Relaxed crystal structures

Ru2SeS3 (R-3), relaxed in r2SCAN+rVV10:
{"group": "R-3", "cell": {"a": 8.134, "c": 9.746}, "sites": [["Ru", "3a", 0, 0, 0], ["Ru", "9e", 0.5, 0, 0], ["Se", "6c", 0, 0, 0.379], ["S", "18f", 0.9093, 0.3164, 0.2051]]}

Re2SeS3 (P-1), relaxed in r2SCAN+rVV10:
{"group": "P-1", "cell": {"a": 6.434, "b": 6.575, "c": 6.479, "alpha": 91.08, "beta": 104.25, "gamma": 118.93}, "sites": [["Re", "2i", 0.012, 0.2082, 0.0021], ["Re", "2i", 0.4371, 0.1878, 0.0076], ["Se", "2i", 0.2529, 0.6316, 0.2147], ["S", "2i", 0.2343, 0.8517, 0.7537], ["S", "2i", 0.2398, 0.1101, 0.282], ["S", "2i", 0.2795, 0.3948, 0.7872]]}

Cd3SeS2 (Cmc21), relaxed in r2SCAN+rVV10:
{"group": "Cmc2_1", "cell": {"a": 12.605, "b": 7.274, "c": 6.835}, "sites": [["Cd", "4a", 0, 0.3229, 0], ["Cd", "8b", 0.1718, 0.8382, 0.0164], ["Se", "4a", 0, 0.3301, 0.387], ["S", "8b", 0.1684, 0.8351, 0.3877]]}
